Relaxed surfaces of Ir2SnSb (P-6m2)

Miller indices refer to the conventional cell with roughly a = 4.0 Å, c = 5.6 Å. A slab's termination, or an adsorbate's site, needn't be the most stable one. Unless it was free, the lattice is the bulk crystal's, which may come from another functional.

A (10-10) slab (6 Ir, 3 Sb and 3 Sn atoms), relaxed in RPBE with the first 7 atoms held:
12
Lattice="4.076 0 0 0 5.6323 0 0 0 23.7332" pbc="T T F"
Sb 0 2.816 6.038
Ir 2.038 1.383 7.166
Ir 2.038 4.249 7.166
Sn 0 0 8.286
Sb 2.038 2.816 9.44
Ir 0 1.417 10.617
Ir 0 4.216 10.617
Sn 2.038 0 11.847
Sb 0 2.816 12.967
Ir 2.038 1.456 14.126
Ir 2.038 4.177 14.126
Sn 0 0 15.112

A (10-10) slab with H added as an adsorbate (1 H, 12 Ir, 6 Sb and 6 Sn atoms), relaxed in RPBE with the first 14 atoms held:
25
Lattice="4.076 5.6323 0 -4.076 5.6323 0 0 0 23.7332" pbc="T T F"
Sn 0 0 6.158
Sn 0 5.632 6.158
Ir -2.038 4.182 7.141
Ir 2.038 4.182 7.141
Ir -2.038 7.083 7.141
Ir 2.038 7.083 7.141
Sb 0 2.816 8.273
Sb 0 8.448 8.273
Sn -2.038 5.632 9.44
Sn 2.038 5.632 9.44
Ir 0 1.417 10.617
Ir 0 4.216 10.617
Ir 0 7.049 10.617
Ir 0 9.848 10.617
Sb -2.039 2.819 11.821
Sb -2.039 8.444 11.82
Sn -4.074 5.633 12.957
Sn -0.021 5.633 12.957
Ir 2.029 4.223 14.064
Ir 2.029 7.042 14.069
Ir -2.048 4.221 14.179
Ir -2.048 7.045 14.18
H -2.058 5.633 15.249
Sb -0.009 2.819 15.273
Sb -0.01 8.451 15.273

A (10-10) slab with H added as an adsorbate (1 H, 12 Ir, 6 Sb and 6 Sn atoms), relaxed in RPBE with the first 14 atoms held:
25
Lattice="4.076 5.6323 0 -4.076 5.6323 0 0 0 23.7332" pbc="T T F"
Sb 0 2.816 6.038
Sb 0 8.448 6.038
Ir -2.038 4.249 7.166
Ir 2.038 4.249 7.166
Ir -2.038 7.016 7.166
Ir 2.038 7.016 7.166
Sn 0 0 8.286
Sn 0 5.632 8.286
Sb -2.038 2.816 9.44
Sb 2.038 2.816 9.44
Ir 0 1.417 10.617
Ir 0 4.216 10.617
Ir 0 7.049 10.617
Ir 0 9.848 10.617
Sn 2.038 5.614 11.832
Sn -2.038 5.651 11.832
Sb 0.007 2.816 12.973
Sb -0.007 8.448 12.973
Ir -2.039 4.201 14.074
Ir 2.037 7.064 14.074
Ir 2.038 4.2 14.238
Ir -2.038 7.065 14.238
Sn 0 0.001 15.171
Sn 0 5.632 15.171
H -2.036 8.448 15.348

A (10-10) slab with S added as an adsorbate (12 Ir, 1 S, 6 Sb and 6 Sn atoms), relaxed in RPBE with the first 14 atoms held:
25
Lattice="4.076 5.6323 0 -4.076 5.6323 0 0 0 23.7332" pbc="T T F"
Sn 0 0 6.158
Sn 0 5.632 6.158
Ir -2.038 4.182 7.141
Ir 2.038 4.182 7.141
Ir -2.038 7.083 7.141
Ir 2.038 7.083 7.141
Sb 0 2.816 8.273
Sb 0 8.448 8.273
Sn -2.038 5.632 9.44
Sn 2.038 5.632 9.44
Ir 0 1.417 10.617
Ir 0 4.216 10.617
Ir 0 7.049 10.617
Ir 0 9.848 10.617
Sb 2.038 2.831 11.839
Sb 2.038 8.434 11.839
Sn 0.004 5.631 12.956
Sn 4.072 5.631 12.956
Ir 2.038 4.235 14.118
Ir 2.038 7.031 14.114
Ir -2.038 4.229 14.214
Ir -2.038 7.036 14.21
Sb -0.001 2.817 15.332
Sb 0.001 8.449 15.332
S -2.038 5.635 16.019

A (10-10) slab with S added as an adsorbate (12 Ir, 1 S, 6 Sb and 6 Sn atoms), relaxed in RPBE with the first 14 atoms held:
25
Lattice="4.076 5.6323 0 -4.076 5.6323 0 0 0 23.7332" pbc="T T F"
Sb 0 2.816 6.038
Sb 0 8.448 6.038
Ir -2.038 4.249 7.166
Ir 2.038 4.249 7.166
Ir -2.038 7.016 7.166
Ir 2.038 7.016 7.166
Sn 0 0 8.286
Sn 0 5.632 8.286
Sb -2.038 2.816 9.44
Sb 2.038 2.816 9.44
Ir 0 1.417 10.617
Ir 0 4.216 10.617
Ir 0 7.049 10.617
Ir 0 9.848 10.617
Sn 2.038 5.605 11.839
Sn -2.038 5.66 11.839
Sb 0.009 2.816 12.971
Sb -0.009 8.448 12.971
Ir -2.038 4.199 14.086
Ir 2.038 7.065 14.086
Ir 2.038 4.183 14.328
Ir -2.038 7.082 14.328
Sn 0 0 15.153
Sn 0 5.632 15.153
S 2.038 2.816 16.183
